Relaxed structures from a DFT study of an O vacancy in amorphous Ga-Zn oxide (Ga:Zn = 5:1)

They can include metastable forms and reference structures, such as a clean host or a free molecule. Learned potentials proposed many of the starting structures, and made any amorphous part.

A periodic cell (Ga60O101Zn12, charge +2), relaxed in HSE06:
173
Lattice="12.7802 0 0 0 12.7802 0 0 0 12.7802" pbc="T T T"
O 10.017 12.455 0.105
O 0.724 2.67 0.202
Ga 9.335 10.691 0.152
O 0.269 9.888 0.375
Ga 0.56 8.053 0.459
Ga 5.074 8.488 0.496
O 5.757 12.603 0.526
O 3.034 1.404 0.569
O 10.966 4.469 0.569
Zn 8.272 7.347 0.589
Ga 1.2 11.383 0.64
Ga 11.802 2.818 0.836
O 6.79 3.998 0.831
O 2.618 4.838 0.903
O 9.505 9.03 0.887
Ga 3.963 12.661 0.875
O 8.452 1.546 1.12
O 4.565 6.926 1.195
Ga 5.764 5.47 1.322
O 2.072 7.822 1.449
Zn 2.278 3.034 1.506
O 12.061 7.241 1.51
O 8.244 11.641 1.772
Ga 9.632 0.229 1.974
O 11.162 1.48 2.027
Ga 7.611 2.924 2.026
Ga 3.15 6.141 2.081
O 7.148 6.5 2.134
Ga 10.512 8.137 2.089
O 5.367 9.409 2.074
Ga 6.737 12.777 2.074
Ga 11.454 5.511 2.197
O 9.749 6.435 2.247
O 1.075 12.312 2.208
O 12.384 3.852 2.467
O 10.845 11.656 2.611
O 3.771 12.104 2.598
O 6.364 1.721 2.765
O 4.598 5.031 2.76
Ga 12.25 0.038 2.896
O 8.767 3.916 3.044
Zn 6.311 7.992 3.222
Ga 1.886 8.378 3.163
Ga 4.666 10.631 3.248
O 2.162 2.396 3.416
Ga 8.389 5.75 3.419
Zn 2.4 0.348 3.546
Zn 7.919 10.625 3.514
Zn 10.137 2.644 3.637
O 6.297 11.747 3.571
O 9.088 0.953 3.706
O 2.373 6.646 3.708
O 7.937 8.781 3.809
O 10.737 8.851 3.76
Ga 0.273 2.955 3.926
O 3.072 9.583 3.9
O 11.742 6.044 4.056
O 0.542 8.887 4.229
Ga 10.839 10.688 4.202
O 12.616 1.205 4.256
Ga 5.627 1.921 4.442
Ga 5.108 5.304 4.521
O 5.087 7.241 4.579
O 4.669 3.408 4.743
O 12.349 11.507 4.746
O 6.924 5.172 4.787
Ga 12.037 7.718 4.842
O 4.586 0.533 5.039
Ga 2.845 3.284 5.024
O 11.247 3.416 5.03
O 9.012 6.636 5.044
O 1.132 4.171 5.06
O 5.182 10.131 5.103
O 9.285 10.691 5.138
Ga 4.119 8.638 5.215
Ga 9.134 8.562 5.239
Zn 1.238 10.478 5.179
Ga 8.481 0.755 5.408
O 1.884 12.421 5.383
Ga 2.121 6.331 5.498
O 7.116 2.064 5.564
Ga 12.233 5.034 5.584
Ga 5.622 11.857 5.646
Ga 0.039 0.212 5.888
O 3.465 5.155 5.97
O 0.422 6.622 6.051
Ga 7.904 5.827 6.235
O 10.911 8.285 6.217
O 7.373 12.225 6.152
O 2.847 7.925 6.34
O 9.932 1.099 6.45
Ga 3.218 0.341 6.53
O 2.799 2.164 6.463
O 12.767 1.879 6.805
Ga 11.081 2.711 6.796
O 8.266 9.043 6.876
Ga 7.078 3.091 7.061
O 1 10.061 7.116
Ga 8.183 10.868 7.097
O 8.444 4.348 7.18
O 4.53 11.985 7.187
O 11.68 4.506 7.318
O 11.862 12.228 7.37
O 5.629 4.087 7.648
O 6.983 6.78 7.555
Ga 3.838 4.62 7.73
Ga 1.73 8.508 7.712
Ga 1.44 2.182 7.878
Ga 11.271 8.054 7.994
O 2.02 0.397 8.062
Ga 10.37 0.309 8.188
Ga 7.032 8.557 8.228
O 6.544 10.411 8.182
Ga 12.502 10.788 8.249
O 2.364 3.783 8.409
O 7.69 2.212 8.54
O 10.436 2.275 8.535
O 0.25 7.699 8.52
O 9.181 11.616 8.506
Ga 6.216 5.576 8.746
O 11.09 9.687 8.836
O 4.428 5.936 8.923
O 10.422 6.687 8.882
Ga 5.179 11.512 8.892
Ga 11.615 5.284 8.989
Zn 8.905 3.719 9.101
O 2.599 8.197 9.294
O 3.466 11.009 9.615
Ga 2.052 12.199 9.59
O 5.373 0.385 9.706
O 0.433 2.542 9.652
O 5.841 8.096 9.716
O 8.359 8.738 9.713
O 0.618 11.06 9.845
Ga 6.784 1.505 9.902
O 0.434 5.406 9.934
Ga 9.552 10.321 9.886
O 11.175 0.374 9.959
O 7.47 5.149 9.987
Ga 11.436 2.286 10.123
Ga 1.544 3.961 10.078
Zn 8.879 6.825 10.105
Ga 1.242 7.102 10.143
Ga 4.096 7.462 10.129
O 10.63 4.227 10.202
O 2.518 0.777 10.737
Zn 4.09 1.9 10.745
O 5.802 2.751 10.849
O 5.679 10.711 10.922
O 2.8 6.367 11.034
Ga 6.874 9.218 10.957
O 7.968 0.695 11.055
Zn 12.556 9.771 11.12
O 2.902 3.503 11.182
Ga 3.866 10.442 11.305
O 10.794 10.607 11.322
O 0.275 7.93 11.44
O 8.219 10.607 11.439
O 8.538 3.425 11.648
Ga 6.733 4.133 11.64
Ga 11.369 12.436 11.615
Zn 6.813 12.081 11.725
O 3.998 8.703 11.772
Ga 9.886 4.715 11.92
O 9.146 6.364 11.929
O 10.906 2.028 11.955
Ga 3.495 5.02 12.055
O 5.318 5.292 12.123
Ga 1.542 1.282 12.182
Ga 9.047 1.666 12.155
O 0.317 12.617 12.296
O 6.76 8.318 12.54
O 2.983 11.337 12.706

A periodic cell (Ga60O101Zn12, charge +2), relaxed in r2SCAN:
173
Lattice="12.7802 0 0 0 12.7802 0 0 0 12.7802" pbc="T T T"
O 2.991 11.23 0.031
O 10.049 12.639 0.041
Ga 9.3 10.862 0.141
O 0.768 2.731 0.219
Zn 8.774 7.522 0.235
O 0.156 10.061 0.309
O 5.749 12.671 0.407
O 10.975 4.598 0.548
Ga 0.634 8.291 0.492
O 2.992 1.276 0.56
O 7.051 4.466 0.628
Ga 6.16 6.197 0.646
Ga 1.199 11.512 0.588
Ga 11.842 2.942 0.801
O 9.694 9.177 0.787
Ga 3.927 8.425 0.924
Ga 3.986 12.584 0.892
O 8.331 1.653 1.098
O 2.933 4.538 1.061
O 4.492 6.728 1.415
Zn 2.276 2.808 1.533
O 12.202 7.387 1.584
O 2.144 8.41 1.557
O 8.322 11.717 1.642
Ga 6.915 0.333 1.739
Ga 7.519 3.231 1.878
Ga 9.718 0.342 1.954
O 11.229 1.584 1.952
O 9.759 6.669 2.036
Ga 11.489 5.623 2.121
Ga 10.649 8.355 2.068
O 4.97 9.361 2.15
O 1.124 12.356 2.223
Ga 3.438 5.603 2.417
O 6.931 6.527 2.387
O 6.195 2.081 2.514
O 12.443 3.989 2.453
O 10.961 11.76 2.533
O 3.831 12.15 2.687
Ga 12.307 0.219 2.78
O 8.693 4.105 3.018
Ga 8.461 5.953 3.188
Zn 6.218 8.145 3.2
Ga 1.889 8.323 3.36
Ga 4.304 10.55 3.38
O 2.115 2.382 3.466
Zn 7.876 10.914 3.47
O 6.635 12.439 3.494
Zn 2.391 0.344 3.604
O 9.167 1.064 3.624
O 2.288 6.528 3.573
O 4.17 4.444 3.679
Zn 9.917 2.801 3.762
O 10.568 9.029 3.764
O 7.777 9.079 3.847
Ga 0.204 3.018 3.931
O 11.5 6.12 4.042
O 0.378 8.879 4.135
Ga 6.066 1.341 4.19
Ga 10.845 10.868 4.164
O 12.594 1.242 4.273
O 2.895 9.619 4.261
O 4.998 7.36 4.591
Ga 2.913 3.467 4.802
Ga 11.848 7.813 4.81
Ga 5.06 5.563 4.938
O 8.667 6.664 4.928
O 9.258 11.319 4.934
O 12.387 11.491 4.865
O 11.25 3.441 4.979
O 1.117 4.322 5.028
O 5.192 10.269 5.016
O 4.649 0.568 5.083
Ga 8.882 8.56 5.233
Zn 1.201 10.412 5.246
Ga 8.703 0.396 5.313
O 7.313 1.906 5.408
O 6.581 4.764 5.385
Ga 2 6.156 5.388
Ga 12.091 5.109 5.548
O 1.917 12.58 5.469
Ga 4.196 8.658 5.677
Ga 5.55 11.869 5.843
Ga 0.043 0.249 5.917
O 3.479 5.11 6.002
O 0.299 6.711 5.986
O 10.617 8.311 6.136
O 2.586 7.756 6.205
O 3.306 2.511 6.342
Ga 7.915 5.681 6.291
O 7.293 12.224 6.302
O 10.027 1.059 6.424
Ga 3.254 0.608 6.54
O 0.053 1.956 6.834
Ga 11.067 2.728 6.775
O 8.071 9.164 6.842
Ga 7.125 2.97 6.884
O 8.594 4.16 7.068
O 0.724 9.771 7.067
O 11.647 4.537 7.251
O 4.432 12.102 7.304
O 4.884 8.505 7.377
Ga 7.982 10.942 7.394
Ga 1.208 8.032 7.471
O 11.931 12.268 7.465
Ga 3.801 4.082 7.581
O 7.073 6.635 7.647
O 5.633 3.725 7.766
Ga 10.863 8.071 7.95
O 2.094 0.52 8.101
Ga 6.701 8.521 8.106
Ga 10.384 0.332 8.228
Ga 12.392 10.686 8.217
Ga 1.199 2.135 8.252
O 7.738 2.083 8.441
O 6.503 10.471 8.446
O 10.501 2.283 8.509
O 2.287 3.63 8.514
O 12.533 7.42 8.476
O 4.314 5.701 8.645
O 10.044 6.568 8.579
O 9.158 11.666 8.618
Ga 6.114 5.364 8.675
Ga 4.116 7.545 8.816
O 10.919 9.669 8.844
Ga 11.572 5.498 8.853
Zn 8.934 3.647 9.007
O 2.312 7.816 9.031
Ga 5.06 11.477 8.951
Ga 2.055 12.105 9.55
O 5.726 7.908 9.709
O 8.201 8.693 9.736
O 3.439 10.851 9.675
O 0.573 11.024 9.776
O 5.506 0.186 9.947
Ga 6.879 1.449 9.872
O 7.421 5.038 9.905
O 0.312 5.356 9.873
Zn 8.631 6.731 9.896
O 11.147 0.485 10.002
O 0.489 2.496 9.987
Ga 9.394 10.28 9.983
O 10.637 4.269 10.068
Ga 11.41 2.41 10.165
Ga 1.666 4.113 10.239
Ga 1.262 6.917 10.299
O 2.622 0.579 10.744
Zn 4.207 1.693 10.829
O 5.866 2.66 10.856
O 8.002 0.605 11.061
O 2.422 5.701 11.084
Ga 6.715 8.879 11.058
Zn 12.495 9.77 11.081
O 5.596 10.367 11.233
O 2.945 3.183 11.3
O 10.765 10.671 11.302
Ga 3.777 10.212 11.4
O 8.579 3.369 11.538
Ga 6.784 4.12 11.515
O 0.385 7.987 11.478
O 8.156 10.517 11.507
O 9.362 6.372 11.646
Zn 6.695 11.959 11.567
Ga 11.437 12.44 11.573
Ga 9.946 4.67 11.796
O 5.31 5.331 11.89
Ga 1.6 1.464 11.981
O 10.899 2.236 11.984
O 3.531 8.529 11.959
Ga 9.088 1.619 12.117
Ga 3.594 4.766 12.123
O 0.352 12.745 12.24
O 6.891 7.747 12.559

A periodic cell (Ga60O101Zn12, charge +2), relaxed in HSE06:
173
Lattice="12.7802 0 0 0 12.7802 0 0 0 12.7802" pbc="T T T"
O 2.997 11.259 0.02
O 10.035 12.603 0.047
O 0.746 2.711 0.207
Zn 8.78 7.504 0.247
Ga 9.293 10.831 0.155
O 0.185 10.029 0.296
O 5.752 12.657 0.426
O 3.011 1.304 0.537
O 10.957 4.569 0.545
Ga 0.625 8.249 0.464
O 6.98 4.458 0.636
Ga 6.136 6.214 0.645
Ga 1.203 11.483 0.587
Ga 11.825 2.917 0.799
O 9.703 9.159 0.812
Ga 3.988 12.603 0.896
O 2.866 4.625 1.033
Ga 3.918 8.434 0.957
O 8.314 1.634 1.116
Zn 2.282 2.861 1.487
O 4.492 6.744 1.454
O 12.192 7.37 1.579
O 2.123 8.351 1.551
O 8.323 11.697 1.653
Ga 6.92 0.311 1.754
O 11.235 1.541 1.933
Ga 7.479 3.22 1.868
Ga 9.722 0.313 1.959
O 9.759 6.648 2.035
Ga 11.486 5.606 2.113
Ga 10.646 8.329 2.098
O 4.963 9.381 2.163
O 1.124 12.337 2.211
O 12.425 3.968 2.432
Ga 3.386 5.638 2.422
O 6.952 6.554 2.362
O 6.182 2.06 2.522
O 10.963 11.733 2.541
O 3.838 12.176 2.687
Ga 12.307 0.189 2.776
O 8.651 4.097 3.002
Ga 8.451 5.946 3.182
Zn 6.224 8.151 3.198
O 2.109 2.397 3.419
Ga 1.855 8.329 3.355
Ga 4.278 10.566 3.381
Zn 7.89 10.893 3.485
O 6.64 12.422 3.5
Zn 2.381 0.375 3.578
O 9.166 1.045 3.619
O 2.271 6.549 3.625
O 4.111 4.469 3.677
Zn 9.864 2.803 3.762
O 10.557 9.001 3.797
Ga 0.191 2.996 3.901
O 7.773 9.066 3.895
O 11.487 6.088 4.026
Ga 6.063 1.316 4.191
O 0.359 8.85 4.177
O 2.846 9.659 4.193
Ga 10.857 10.841 4.17
O 12.606 1.226 4.252
O 4.981 7.371 4.577
Ga 2.867 3.481 4.78
Ga 11.864 7.75 4.849
Ga 5.01 5.578 4.926
O 8.682 6.639 4.927
O 9.277 11.311 4.933
O 12.393 11.493 4.852
O 11.235 3.399 4.952
O 1.093 4.283 5.008
O 5.13 10.276 5.04
O 4.663 0.556 5.103
Zn 1.227 10.447 5.198
Ga 8.7 0.369 5.297
O 6.543 4.802 5.34
Ga 8.913 8.53 5.253
O 7.308 1.886 5.404
Ga 1.962 6.205 5.448
O 1.929 12.625 5.449
Ga 12.082 5.057 5.524
Ga 4.243 8.654 5.695
Ga 0.063 0.25 5.903
Ga 5.54 11.862 5.875
O 3.443 5.157 6.019
O 0.252 6.631 6.01
O 2.581 7.841 6.197
O 10.659 8.264 6.18
O 3.318 2.533 6.305
Ga 7.886 5.653 6.26
O 7.296 12.193 6.284
O 9.988 1.051 6.428
Ga 3.26 0.626 6.534
O 0.045 1.951 6.821
Ga 11.048 2.671 6.751
O 8.086 9.159 6.84
Ga 7.119 2.911 6.895
O 8.54 4.14 7.075
O 0.915 10.012 7.101
O 11.551 4.478 7.211
O 4.437 12.13 7.331
O 4.941 8.431 7.38
Ga 7.984 10.93 7.393
O 11.915 12.293 7.442
Ga 3.805 4.083 7.558
Ga 1.466 8.341 7.589
O 5.636 3.714 7.725
O 7.144 6.608 7.67
Ga 11.063 8.079 7.981
O 2.091 0.536 8.088
Ga 6.749 8.506 8.105
Ga 10.368 0.312 8.223
Ga 1.189 2.142 8.238
Ga 12.427 10.75 8.23
O 6.492 10.462 8.421
O 7.699 2.043 8.459
O 10.482 2.246 8.51
O 2.306 3.613 8.499
O 0.023 7.745 8.544
Ga 6.162 5.318 8.649
O 9.15 11.655 8.62
O 4.368 5.673 8.661
O 10.229 6.62 8.671
O 10.957 9.714 8.807
Ga 11.48 5.293 8.862
Ga 4.224 7.505 8.874
Zn 8.883 3.582 9.015
Ga 5.072 11.48 8.972
O 2.479 7.925 9.116
Ga 2.07 12.132 9.543
O 0.301 5.384 9.686
O 5.822 7.896 9.721
O 8.257 8.701 9.731
O 3.443 10.883 9.697
O 0.587 11.061 9.797
Ga 6.845 1.436 9.905
O 0.445 2.548 9.935
O 7.438 5.004 9.909
Zn 8.684 6.738 9.876
O 5.49 0.182 9.976
O 11.154 0.442 10.001
Ga 9.423 10.268 9.971
O 10.585 4.192 10.1
Ga 11.392 2.345 10.17
Ga 1.639 4.145 10.191
Ga 1.178 6.983 10.153
O 2.581 0.643 10.719
Zn 4.157 1.767 10.856
O 5.844 2.674 10.855
O 2.323 5.748 11.019
O 7.988 0.604 11.076
Ga 6.766 8.898 11.071
Zn 12.508 9.761 11.066
O 5.607 10.363 11.194
O 2.915 3.261 11.291
O 10.766 10.646 11.301
Ga 3.794 10.219 11.406
Ga 6.744 4.132 11.526
O 0.362 7.968 11.458
O 8.159 10.495 11.515
O 8.54 3.357 11.597
O 9.346 6.349 11.646
Zn 6.691 11.949 11.584
Ga 11.423 12.414 11.585
Ga 9.899 4.646 11.823
O 5.271 5.36 11.894
Ga 1.575 1.425 12.017
O 10.874 2.195 11.984
O 3.564 8.553 11.996
Ga 9.064 1.607 12.142
Ga 3.523 4.863 12.083
O 0.338 12.719 12.256
O 6.904 7.75 12.56

A periodic cell (Ga60O101Zn12), relaxed in r2SCAN:
173
Lattice="12.7802 0 0 0 12.7802 0 0 0 12.7802" pbc="T T T"
O 9.957 12.519 0.068
O 0.729 2.7 0.194
Ga 9.263 10.735 0.24
Ga 5.072 8.522 0.434
O 0.289 9.867 0.386
Zn 8.226 7.406 0.529
Ga 0.5 8.021 0.458
O 3.053 1.425 0.566
O 10.936 4.489 0.581
O 5.796 12.658 0.564
Ga 1.232 11.348 0.69
Ga 11.798 2.841 0.837
O 6.837 4.095 0.812
O 2.618 4.832 0.888
Ga 3.998 12.689 0.889
O 9.444 9.044 0.951
O 8.468 1.589 1.132
O 4.548 6.974 1.181
Ga 5.755 5.532 1.303
O 2.008 7.739 1.427
Zn 2.274 3.043 1.522
O 12.001 7.274 1.574
O 8.245 11.652 1.769
O 11.257 1.417 1.919
Ga 9.669 0.282 1.978
Ga 7.589 2.956 1.999
O 5.299 9.465 2.042
Ga 3.127 6.165 2.059
O 7.108 6.6 2.139
Ga 6.722 0.036 2.152
Ga 11.401 5.509 2.248
Ga 10.443 8.16 2.173
O 1.165 12.367 2.203
O 9.71 6.446 2.294
O 12.387 3.88 2.465
O 10.907 11.637 2.506
O 3.955 12.201 2.645
O 6.301 1.806 2.718
O 4.592 5.055 2.736
Ga 12.296 0.057 2.818
O 8.721 3.963 3.039
Ga 1.754 8.349 3.145
Zn 6.198 8.061 3.245
Ga 4.275 10.46 3.204
O 2.143 2.38 3.398
Ga 8.308 5.785 3.414
O 2.562 9.924 3.531
Zn 7.92 10.644 3.517
Zn 2.485 0.353 3.575
O 9.114 0.977 3.682
O 2.324 6.639 3.683
O 6.569 12.004 3.798
Zn 9.861 2.708 3.938
Ga 0.196 2.918 3.919
O 7.827 8.833 3.936
O 10.556 8.899 3.872
O 11.675 6.014 4.132
O 12.552 1.176 4.249
O 0.399 8.802 4.241
Ga 10.815 10.755 4.158
Ga 5.671 1.917 4.459
Ga 5.087 5.304 4.512
O 5.036 7.235 4.597
O 4.662 3.405 4.731
O 12.37 11.463 4.73
O 6.911 5.127 4.764
Ga 11.956 7.678 4.939
O 4.946 10.162 4.936
O 4.545 0.57 5.046
Ga 2.825 3.28 4.995
O 9.258 11.212 4.973
O 11.202 3.408 5.067
O 1.082 4.08 5.071
O 8.97 6.598 5.066
Zn 1.291 10.448 5.069
Ga 8.592 0.283 5.333
Ga 9.021 8.469 5.336
O 1.874 12.455 5.382
O 7.189 1.918 5.514
Ga 2.208 6.483 5.501
Ga 5.615 11.842 5.518
Ga 12.29 5.008 5.635
Ga 0.021 0.173 5.868
O 3.448 5.167 5.944
Ga 4.741 8.508 5.953
O 0.468 6.607 6.075
Ga 7.916 5.683 6.247
O 2.867 8.055 6.277
O 10.808 8.256 6.296
O 7.266 12.168 6.387
Ga 3.225 0.341 6.521
O 9.883 1.038 6.464
O 2.807 2.187 6.471
O 12.736 1.844 6.804
Ga 11.032 2.666 6.813
O 8.095 9.118 6.857
Ga 7.132 2.916 7.019
O 8.517 4.185 7.124
O 0.98 10.066 7.063
O 4.499 11.907 7.133
O 11.698 4.466 7.349
O 11.839 12.197 7.365
Ga 7.969 10.858 7.45
O 5.666 3.99 7.595
O 7.106 6.657 7.591
Ga 3.859 4.534 7.675
Ga 1.728 8.522 7.673
Ga 6.358 8.498 7.769
Ga 1.42 2.186 7.854
O 2.036 0.41 8.073
Ga 11.23 8.051 8.074
Ga 10.348 0.27 8.2
Ga 12.503 10.762 8.232
O 2.343 3.792 8.389
O 0.238 7.718 8.517
O 6.488 10.4 8.513
O 7.681 2.155 8.585
O 10.415 2.24 8.556
O 9.178 11.604 8.647
Ga 6.225 5.49 8.718
O 4.435 5.868 8.871
O 10.402 6.656 8.918
O 11.112 9.687 8.903
Ga 5.085 11.575 8.873
Ga 11.593 5.257 9.008
Zn 8.886 3.665 9.128
O 2.594 8.174 9.261
O 0.428 2.544 9.635
O 5.803 8.047 9.64
O 3.43 11.011 9.633
Ga 2.016 12.208 9.6
O 5.263 0.451 9.673
O 8.463 8.754 9.841
O 0.613 11.04 9.842
Ga 6.733 1.495 9.943
O 0.414 5.403 9.948
O 11.214 0.346 9.97
O 7.463 5.083 9.985
Ga 9.57 10.276 10.008
Ga 11.44 2.266 10.129
Ga 1.542 3.966 10.065
Zn 8.792 6.857 10.075
Ga 1.225 7.105 10.119
Ga 4.088 7.423 10.1
O 10.616 4.203 10.213
O 2.479 0.762 10.769
Zn 4.055 1.884 10.751
Ga 6.873 9.236 10.795
O 5.767 2.752 10.896
O 2.782 6.329 10.99
O 5.645 10.713 11.049
O 7.919 0.679 11.073
Zn 12.565 9.77 11.122
O 2.9 3.489 11.166
Ga 3.845 10.432 11.325
O 0.235 7.909 11.431
O 10.823 10.594 11.418
O 8.208 10.646 11.5
O 8.532 3.381 11.635
Ga 6.738 4.144 11.632
Ga 11.372 12.425 11.646
O 3.92 8.674 11.748
Zn 6.826 12.045 11.809
O 10.919 2.039 11.948
Ga 9.848 4.704 11.921
O 9.073 6.339 11.918
Ga 3.492 5.005 12.04
O 5.306 5.32 12.099
Ga 1.523 1.265 12.228
Ga 9.058 1.614 12.155
O 0.319 12.585 12.342
O 6.728 8.335 12.439
O 3.012 11.329 12.764

A periodic cell (Ga60O101Zn12), relaxed in HSE06:
173
Lattice="12.7802 0 0 0 12.7802 0 0 0 12.7802" pbc="T T T"
O 9.97 12.508 0.077
O 0.726 2.685 0.196
Ga 9.259 10.741 0.251
Ga 5.073 8.515 0.439
O 0.306 9.86 0.372
Zn 8.233 7.415 0.52
Ga 0.491 8.015 0.456
O 3.049 1.411 0.562
O 10.943 4.496 0.572
O 5.79 12.653 0.58
Ga 1.235 11.344 0.676
Ga 11.796 2.848 0.831
O 6.82 4.086 0.817
O 2.629 4.829 0.888
Ga 3.994 12.681 0.897
O 9.452 9.054 0.961
O 8.486 1.601 1.134
O 4.539 6.967 1.167
Ga 5.75 5.53 1.304
O 1.986 7.721 1.436
Zn 2.276 3.037 1.511
O 11.989 7.274 1.569
O 8.249 11.667 1.773
O 11.261 1.415 1.899
Ga 9.668 0.291 1.982
Ga 7.582 2.952 1.994
O 5.28 9.449 2.05
Ga 3.125 6.165 2.056
O 7.106 6.598 2.134
Ga 6.716 0.026 2.163
Ga 11.397 5.511 2.245
Ga 10.438 8.157 2.182
O 1.151 12.352 2.191
O 9.708 6.446 2.302
O 12.366 3.875 2.467
O 10.909 11.653 2.523
O 3.93 12.186 2.644
O 6.318 1.794 2.732
O 4.592 5.069 2.735
Ga 12.292 0.074 2.79
O 8.696 3.967 3.042
Ga 1.756 8.341 3.149
Ga 4.273 10.456 3.215
Zn 6.2 8.06 3.253
O 2.133 2.378 3.391
Ga 8.298 5.788 3.414
O 2.563 9.906 3.542
Zn 7.928 10.647 3.527
Zn 2.464 0.345 3.568
O 9.111 0.983 3.69
O 2.338 6.641 3.687
O 6.532 11.962 3.778
Ga 0.187 2.909 3.911
O 7.83 8.834 3.942
O 10.557 8.904 3.872
Zn 9.821 2.729 3.968
O 11.666 6.005 4.133
O 12.556 1.163 4.237
O 0.395 8.782 4.235
Ga 10.826 10.754 4.159
Ga 5.67 1.927 4.467
Ga 5.079 5.308 4.509
O 5.037 7.234 4.606
O 4.647 3.409 4.71
O 6.898 5.136 4.766
O 12.369 11.444 4.762
Ga 11.956 7.663 4.939
O 4.93 10.164 4.949
O 4.555 0.573 5.043
Ga 2.817 3.27 4.986
O 9.268 11.219 4.962
O 11.2 3.394 5.073
O 1.075 4.068 5.058
O 8.951 6.597 5.065
Zn 1.285 10.434 5.071
Ga 8.616 0.274 5.34
Ga 9.017 8.463 5.339
O 1.875 12.454 5.382
O 7.176 1.925 5.531
Ga 2.209 6.483 5.501
Ga 5.614 11.843 5.513
Ga 12.291 4.996 5.628
Ga 0.026 0.165 5.862
O 3.441 5.164 5.948
Ga 4.737 8.507 5.956
O 0.468 6.591 6.062
Ga 7.897 5.689 6.246
O 2.867 8.043 6.292
O 10.807 8.236 6.293
O 7.276 12.157 6.363
Ga 3.227 0.342 6.51
O 9.891 1.032 6.472
O 2.805 2.181 6.458
O 12.749 1.837 6.794
Ga 11.054 2.656 6.818
O 8.098 9.125 6.856
Ga 7.123 2.922 7.03
O 8.495 4.197 7.126
O 0.985 10.06 7.072
O 4.508 11.927 7.129
O 11.701 4.462 7.344
O 11.856 12.207 7.38
Ga 7.966 10.86 7.451
O 5.659 3.996 7.601
O 7.1 6.66 7.594
Ga 3.859 4.548 7.676
Ga 1.737 8.524 7.682
Ga 1.43 2.179 7.845
Ga 6.357 8.504 7.776
O 2.053 0.413 8.073
Ga 11.246 8.049 8.066
Ga 10.359 0.266 8.204
Ga 12.51 10.763 8.231
O 2.362 3.773 8.389
O 0.25 7.71 8.509
O 6.484 10.414 8.505
O 7.673 2.169 8.597
O 10.421 2.236 8.551
O 9.186 11.598 8.64
Ga 6.225 5.492 8.718
O 4.439 5.877 8.87
O 10.423 6.659 8.916
O 11.12 9.684 8.889
Ga 5.087 11.59 8.864
Ga 11.601 5.252 9.002
Zn 8.881 3.679 9.119
O 2.593 8.18 9.27
O 0.42 2.552 9.619
O 5.801 8.063 9.643
O 3.443 11.028 9.641
Ga 2.024 12.213 9.597
O 5.274 0.455 9.676
O 0.625 11.042 9.834
O 0.426 5.4 9.932
O 8.462 8.766 9.851
O 11.206 0.352 9.979
Ga 6.735 1.502 9.954
O 7.454 5.083 9.989
Ga 9.575 10.278 10.005
Ga 11.438 2.266 10.125
Ga 1.544 3.958 10.052
Zn 8.819 6.874 10.076
Ga 1.23 7.101 10.121
Ga 4.09 7.435 10.098
O 10.614 4.207 10.204
Zn 4.049 1.895 10.749
O 2.467 0.775 10.762
Ga 6.873 9.242 10.804
O 5.768 2.75 10.905
O 2.792 6.34 10.988
O 7.917 0.694 11.09
Zn 12.572 9.765 11.116
O 5.657 10.717 11.057
O 2.895 3.504 11.162
Ga 3.861 10.44 11.325
O 0.24 7.901 11.43
O 10.831 10.594 11.399
O 8.216 10.65 11.511
O 8.53 3.398 11.65
Ga 6.733 4.145 11.634
Ga 11.369 12.415 11.644
O 3.935 8.687 11.749
Zn 6.832 12.05 11.82
O 10.91 2.054 11.941
Ga 9.853 4.708 11.915
O 9.088 6.345 11.913
Ga 3.49 5.013 12.038
O 5.304 5.312 12.106
Ga 1.521 1.254 12.231
Ga 9.059 1.634 12.158
O 0.318 12.579 12.335
O 6.728 8.343 12.444
O 3.012 11.335 12.753
